Relaxed structures from a DFT study of the Σ51 (117)[1-10] symmetric tilt grain boundary in rock-salt TiN

They can include metastable forms and reference structures, such as a clean host or a free molecule. Learned potentials proposed many of the starting structures, and made any amorphous part.

One form of the boundary (40 N and 40 Ti atoms), relaxed in r2SCAN:
80
Lattice="2.9926 0 0 1.4963 10.6857 0 0 0 25.9852" pbc="T T T"
N 1.496 6.061 0.169
Ti 2.993 7.522 0.504
N 1.496 8.998 0.747
Ti 2.993 10.452 1.045
N 2.993 1.248 1.283
Ti 1.496 2.712 1.634
N 2.993 4.177 1.92
Ti 1.496 5.651 2.203
N 2.993 7.115 2.565
Ti 1.496 8.593 2.839
N 2.993 10.021 3.151
Ti 2.993 0.823 3.348
N 1.496 2.324 3.617
Ti 2.993 3.846 3.949
N 1.496 5.233 4.35
Ti 2.993 6.702 4.51
N 1.496 8.1 5.021
Ti 2.993 9.558 5.247
N 2.993 0.382 5.443
Ti 1.496 1.756 5.575
N 1.496 1.819 7.429
Ti 2.993 0.385 7.594
N 2.993 9.556 7.648
Ti 1.496 8.131 8.144
N 2.993 6.676 8.315
Ti 1.496 5.274 8.819
N 2.993 3.829 9.046
Ti 1.496 2.389 9.253
N 2.993 0.859 9.604
Ti 2.993 10.068 9.857
N 1.496 8.586 10.111
Ti 2.993 7.14 10.461
N 1.496 5.67 10.765
Ti 2.993 4.198 11.123
N 1.496 2.749 11.404
Ti 2.993 1.269 11.635
N 2.993 10.494 11.949
Ti 1.496 9.019 12.189
N 2.993 7.562 12.531
Ti 1.496 6.093 12.809
N 2.993 4.625 13.161
Ti 1.496 3.164 13.497
N 2.993 1.688 13.74
Ti 1.496 0.234 14.038
N 1.496 9.438 14.276
Ti 2.993 7.973 14.627
N 1.496 6.508 14.913
Ti 2.993 5.035 15.196
N 1.496 3.571 15.558
Ti 2.993 2.092 15.832
N 1.496 0.665 16.143
Ti 1.496 9.863 16.34
N 2.993 8.362 16.609
Ti 1.496 6.84 16.942
N 2.993 5.453 17.342
Ti 1.496 3.983 17.502
N 2.993 2.586 18.013
Ti 1.496 1.128 18.239
N 1.496 10.303 18.436
Ti 2.993 8.93 18.567
N 2.993 8.866 20.422
N 1.496 1.13 20.641
Ti 1.496 10.301 20.587
Ti 2.993 2.554 21.137
N 1.496 4.01 21.307
Ti 2.993 5.412 21.811
N 1.496 6.856 22.038
Ti 2.993 8.297 22.245
N 1.496 9.826 22.597
Ti 1.496 0.618 22.849
N 2.993 2.1 23.104
Ti 1.496 3.546 23.453
N 2.993 5.016 23.757
Ti 1.496 6.487 24.115
N 2.993 7.937 24.396
Ti 1.496 9.416 24.628
N 1.496 0.191 24.941
Ti 2.993 1.667 25.181
N 1.496 3.124 25.524
Ti 2.993 4.593 25.802

One form of the boundary (40 N and 40 Ti atoms), relaxed in r2SCAN:
80
Lattice="2.9926 0 0 1.4963 10.6857 0 0 0 25.3496" pbc="T T T"
Ti 2.993 7.693 0.188
N 1.496 9.171 0.457
Ti 2.993 10.635 0.768
N 2.993 1.422 1.033
Ti 1.496 2.894 1.342
N 2.993 4.346 1.625
Ti 1.496 5.789 1.878
N 2.993 7.279 2.239
Ti 1.496 8.774 2.538
N 2.993 10.202 2.838
Ti 2.993 0.96 3.149
N 1.496 2.476 3.402
Ti 2.993 4.031 3.786
N 1.496 5.44 3.981
Ti 2.993 6.868 4.18
N 1.496 8.254 4.687
Ti 2.993 9.694 4.88
N 2.993 0.558 5.148
Ti 1.496 2.211 5.433
N 2.993 3.385 5.613
Ti 2.993 0.159 7.08
N 2.993 9.454 7.133
Ti 1.496 7.98 7.52
N 2.993 6.514 7.689
Ti 1.496 5.072 8.145
N 2.993 3.636 8.428
Ti 1.496 2.231 8.73
N 2.993 0.708 9.019
Ti 2.993 9.91 9.307
N 1.496 8.412 9.514
Ti 2.993 6.964 9.845
N 1.496 5.5 10.12
Ti 2.993 4.041 10.481
N 1.496 2.567 10.77
Ti 2.993 1.092 11.037
N 2.993 10.321 11.37
Ti 1.496 8.842 11.6
N 2.993 7.386 11.931
Ti 1.496 5.915 12.205
N 2.993 4.453 12.524
Ti 1.496 2.993 12.863
N 2.993 1.515 13.132
Ti 1.496 0.051 13.443
N 1.496 9.264 13.708
Ti 2.993 7.792 14.016
N 1.496 6.34 14.3
Ti 2.993 4.897 14.553
N 1.496 3.407 14.914
Ti 2.993 1.912 15.213
N 1.496 0.484 15.512
Ti 1.496 9.726 15.824
N 2.993 8.21 16.076
Ti 1.496 6.655 16.461
N 2.993 5.245 16.656
Ti 1.496 3.817 16.855
N 2.993 2.432 17.362
Ti 1.496 0.992 17.555
N 1.496 10.128 17.822
Ti 2.993 8.475 18.107
N 1.496 7.301 18.287
N 1.496 1.232 19.808
Ti 1.496 10.526 19.755
Ti 2.993 2.705 20.195
N 1.496 4.172 20.363
Ti 2.993 5.614 20.82
N 1.496 7.05 21.102
Ti 2.993 8.454 21.405
N 1.496 9.978 21.693
Ti 1.496 0.775 21.982
N 2.993 2.274 22.189
Ti 1.496 3.722 22.52
N 2.993 5.186 22.795
Ti 1.496 6.645 23.156
N 2.993 8.118 23.445
Ti 1.496 9.594 23.712
N 1.496 0.365 24.045
Ti 2.993 1.844 24.275
N 1.496 3.3 24.606
Ti 2.993 4.771 24.88
N 1.496 6.232 25.199

One form of the boundary (40 N and 40 Ti atoms), relaxed in r2SCAN:
80
Lattice="2.9926 0 0 1.4963 10.6857 0 0 0 25.3681" pbc="T T T"
N 0.748 0.701 0.185
Ti 2.244 2.156 0.529
N 0.748 3.628 0.737
Ti 2.244 5.081 1.026
N 3.741 6.555 1.308
Ti 2.244 8.015 1.676
N 3.741 9.495 1.944
Ti 0.748 0.28 2.22
N 2.244 1.736 2.574
Ti 0.748 3.218 2.826
N 2.244 4.66 3.122
Ti 3.741 6.148 3.401
N 2.244 7.64 3.72
Ti 3.741 9.177 3.942
N 2.244 10.544 4.373
Ti 2.244 1.325 4.518
N 0.748 2.724 5.013
Ti 2.244 4.164 5.203
N 3.741 5.648 5.344
Ti 2.244 7.198 5.726
N 3.741 7.622 6.999
N 2.244 4.148 7.434
Ti 3.741 5.531 7.359
Ti 0.748 2.747 7.866
N 2.244 1.313 8.036
Ti 2.244 7.747 8.561
Ti 2.244 10.659 8.561
N 3.741 9.257 8.812
N 3.741 6.226 9.292
Ti 2.244 4.735 9.59
N 0.748 3.248 9.849
Ti 2.244 1.808 10.202
N 0.748 0.345 10.508
Ti 3.741 9.534 10.821
N 2.244 8.104 11.062
Ti 3.741 6.661 11.293
N 2.244 5.182 11.643
Ti 0.748 3.699 11.909
N 2.244 2.247 12.265
Ti 0.748 0.78 12.542
N 3.741 9.985 12.869
Ti 2.244 8.529 13.213
N 3.741 7.058 13.421
Ti 2.244 5.605 13.71
N 0.748 4.13 13.992
Ti 2.244 2.671 14.36
N 0.748 1.191 14.629
Ti 3.741 10.406 14.904
N 2.244 8.949 15.258
Ti 3.741 7.468 15.51
N 2.244 6.026 15.806
Ti 0.748 4.538 16.085
N 2.244 3.046 16.404
Ti 0.748 1.509 16.626
N 2.244 0.142 17.057
Ti 2.244 9.361 17.202
N 3.741 7.962 17.698
Ti 2.244 6.522 17.887
N 0.748 5.037 18.028
Ti 2.244 3.488 18.41
N 0.748 3.064 19.683
Ti 0.748 5.155 20.043
N 2.244 6.537 20.118
Ti 3.741 7.939 20.55
N 2.244 9.373 20.72
Ti 2.244 0.027 21.245
Ti 2.244 2.939 21.245
N 0.748 1.429 21.496
N 0.748 4.46 21.976
Ti 2.244 5.951 22.274
N 3.741 7.438 22.533
Ti 2.244 8.878 22.886
N 3.741 10.341 23.192
Ti 0.748 1.152 23.505
N 2.244 2.582 23.746
Ti 0.748 4.025 23.977
N 2.244 5.504 24.327
Ti 3.741 6.986 24.593
N 2.244 8.439 24.949
Ti 3.741 9.906 25.226

One form of the boundary (80 N and 80 Ti atoms), relaxed in r2SCAN:
160
Lattice="5.9852 0 0 1.4963 10.6857 0 0 0 25.782" pbc="T T T"
N 2.272 9.635 0.113
N 5.266 9.639 0.12
Ti 2.282 0.407 0.387
Ti 5.256 0.408 0.393
N 0.772 1.883 0.741
N 3.765 1.891 0.752
Ti 2.26 3.372 1.037
Ti 5.262 3.381 1.041
N 3.762 4.801 1.346
N 0.771 4.802 1.354
Ti 2.267 6.244 1.626
Ti 5.26 6.272 1.59
N 3.768 7.782 1.845
N 6.774 7.765 1.889
Ti 2.288 9.318 2.128
Ti 5.28 9.325 2.293
N 2.262 0.03 2.508
N 5.281 0.033 2.504
Ti 0.772 1.476 2.69
Ti 3.763 1.471 2.689
N 2.258 2.868 3.198
N 5.252 2.872 3.187
Ti 0.759 4.309 3.422
Ti 3.736 4.318 3.41
N 2.245 5.831 3.66
N 5.263 5.861 3.663
Ti 3.862 7.378 3.869
Ti 6.694 7.367 3.857
N 5.316 8.636 4.101
Ti 2.253 5.594 5.693
Ti 5.177 5.569 5.729
N 3.678 6.968 5.664
N 0.724 4.133 5.776
N 3.718 4.128 5.773
Ti 2.218 2.691 6.244
Ti 5.222 2.686 6.248
N 0.723 1.228 6.409
N 3.715 1.226 6.419
Ti 3.714 10.483 6.9
Ti 6.701 10.495 6.887
N 2.212 9.045 7.108
N 5.22 9.044 7.142
Ti 3.733 7.639 7.407
Ti 6.717 7.645 7.443
N 2.2 6.081 7.713
N 5.228 6.085 7.708
Ti 0.719 4.606 7.983
Ti 3.709 4.617 8.003
N 2.219 3.129 8.222
N 5.209 3.128 8.22
Ti 0.72 1.681 8.56
Ti 3.718 1.688 8.56
N 2.219 0.217 8.848
N 5.213 0.214 8.855
Ti 2.219 9.434 9.206
Ti 5.213 9.44 9.215
N 3.713 7.977 9.513
N 6.709 7.965 9.477
Ti 5.212 6.492 9.744
Ti 2.217 6.487 9.756
N 0.723 5.035 10.063
N 3.716 5.032 10.07
Ti 2.216 3.556 10.298
Ti 5.218 3.56 10.304
N 0.722 2.102 10.645
N 3.713 2.1 10.636
Ti 2.214 0.626 10.909
Ti 5.211 0.633 10.927
N 2.22 9.851 11.248
N 5.21 9.853 11.25
Ti 3.717 8.392 11.582
Ti 6.709 8.382 11.561
N 2.22 6.914 11.845
N 5.212 6.911 11.845
Ti 3.72 5.456 12.15
Ti 6.705 5.452 12.15
N 2.22 3.984 12.397
N 5.212 3.977 12.412
Ti 0.725 2.518 12.745
Ti 3.709 2.514 12.728
N 2.215 1.047 13.011
N 5.21 1.05 13.004
Ti 2.226 10.278 13.284
Ti 5.199 10.279 13.278
N 3.716 8.795 13.643
N 6.71 8.803 13.632
Ti 2.22 7.305 13.932
Ti 5.221 7.314 13.928
N 3.719 5.885 14.237
N 6.711 5.884 14.245
Ti 2.222 4.414 14.481
Ti 5.214 4.442 14.517
N 3.713 2.904 14.736
N 0.707 2.921 14.78
Ti 5.194 1.368 15.019
Ti 2.201 1.361 15.184
N 2.2 10.653 15.395
N 5.219 10.656 15.399
Ti 3.718 9.214 15.58
Ti 6.71 9.21 15.581
N 2.23 7.814 16.078
N 5.224 7.817 16.089
Ti 3.746 6.367 16.301
Ti 6.722 6.376 16.313
N 2.218 4.825 16.554
N 5.236 4.855 16.551
Ti 0.787 3.319 16.748
Ti 3.619 3.308 16.76
N 2.166 2.05 16.992
N 3.803 3.718 18.555
Ti 2.304 5.116 18.62
Ti 5.229 5.092 18.584
N 3.764 6.558 18.664
N 6.758 6.553 18.667
Ti 2.259 7.999 19.139
Ti 5.263 7.995 19.135
N 3.766 9.459 19.31
N 6.758 9.458 19.3
Ti 0.781 0.191 19.778
Ti 3.767 0.202 19.791
N 2.262 1.642 20.033
N 5.27 1.641 19.999
Ti 0.765 3.041 20.334
Ti 3.749 3.047 20.298
N 2.254 4.6 20.599
N 5.281 4.605 20.604
Ti 3.772 6.069 20.894
Ti 6.763 6.079 20.874
N 2.272 7.558 21.111
N 5.263 7.557 21.113
Ti 3.763 8.998 21.451
Ti 6.761 9.005 21.451
N 2.268 10.472 21.746
N 5.263 10.469 21.739
Ti 2.268 1.245 22.106
Ti 5.262 1.252 22.097
N 0.773 2.721 22.368
N 3.768 2.709 22.404
Ti 2.269 4.194 22.635
Ti 5.265 4.199 22.647
N 3.765 5.654 22.961
N 6.758 5.651 22.954
Ti 2.263 7.126 23.195
Ti 5.265 7.13 23.189
N 3.768 8.586 23.527
N 6.759 8.584 23.536
Ti 2.271 10.053 23.818
Ti 5.267 10.06 23.8
N 2.272 0.832 24.141
N 5.261 0.835 24.139
Ti 0.773 2.304 24.452
Ti 3.765 2.294 24.473
N 2.27 3.774 24.736
N 5.261 3.772 24.736
Ti 0.776 5.234 25.041
Ti 3.762 5.23 25.041
N 2.27 6.708 25.303
N 5.262 6.702 25.288
Ti 3.772 8.172 25.619
Ti 6.757 8.168 25.636

The cleaved cell (40 N and 40 Ti atoms, net moment 0.9 μB), relaxed in r2SCAN:
80
Lattice="2.9926 0 0 1.4963 10.6857 0 0 0 38.9851" pbc="T T F"
N 1.499 1.603 7.348
Ti 2.995 0.416 7.642
N 2.995 9.542 7.822
Ti 1.499 8.165 8.257
N 2.995 6.702 8.374
Ti 1.499 5.296 8.831
N 2.995 3.835 8.976
Ti 1.499 2.409 9.083
N 2.995 0.862 9.562
Ti 2.995 10.049 9.946
N 1.499 8.588 10.188
Ti 2.995 7.138 10.512
N 1.499 5.659 10.777
Ti 2.995 4.176 11.11
N 1.499 2.739 11.347
Ti 2.995 1.295 11.631
N 2.995 10.511 11.982
Ti 1.499 9.03 12.232
N 2.995 7.56 12.567
Ti 1.499 6.079 12.822
N 2.995 4.613 13.15
Ti 1.499 3.164 13.491
N 2.995 1.694 13.732
Ti 1.499 0.237 14.03
N 1.499 9.443 14.306
Ti 2.995 7.973 14.65
N 1.499 6.506 14.927
Ti 2.995 5.031 15.191
N 1.499 3.57 15.549
Ti 2.995 2.091 15.829
N 1.499 0.667 16.147
Ti 1.499 9.869 16.358
N 2.995 8.363 16.632
Ti 1.499 6.834 16.952
N 2.995 5.448 17.338
Ti 1.499 3.979 17.494
N 2.995 2.586 18.003
Ti 1.499 1.135 18.236
N 1.499 10.315 18.452
Ti 2.995 8.943 18.586
N 2.995 8.877 20.441
Ti 1.499 10.316 20.61
N 1.499 1.141 20.671
Ti 2.995 2.558 21.189
N 1.499 4.013 21.353
Ti 2.995 5.416 21.849
N 1.499 6.857 22.065
Ti 2.995 8.304 22.266
N 1.499 9.838 22.615
Ti 1.499 0.628 22.883
N 2.995 2.107 23.148
Ti 1.499 3.549 23.5
N 2.995 5.017 23.796
Ti 1.499 6.49 24.141
N 2.995 7.942 24.406
Ti 1.499 9.42 24.645
N 1.499 0.204 24.968
Ti 2.995 1.685 25.221
N 1.499 3.125 25.586
Ti 2.995 4.582 25.85
N 1.499 6.058 26.177
Ti 2.995 7.529 26.485
N 1.499 9.01 26.717
Ti 2.995 10.468 27.056
N 2.995 1.259 27.31
Ti 1.499 2.709 27.71
N 2.995 4.174 27.965
Ti 1.499 5.641 28.209
N 2.995 7.112 28.538
Ti 1.499 8.58 28.769
N 2.995 10.04 29.101
Ti 2.995 0.852 29.374
N 1.499 2.311 29.764
Ti 2.995 3.874 30.001
N 1.499 5.26 30.362
Ti 2.995 6.737 30.478
N 1.499 8.142 30.922
Ti 2.995 9.591 31.028
N 2.995 0.345 31.525
Ti 1.499 1.667 31.637
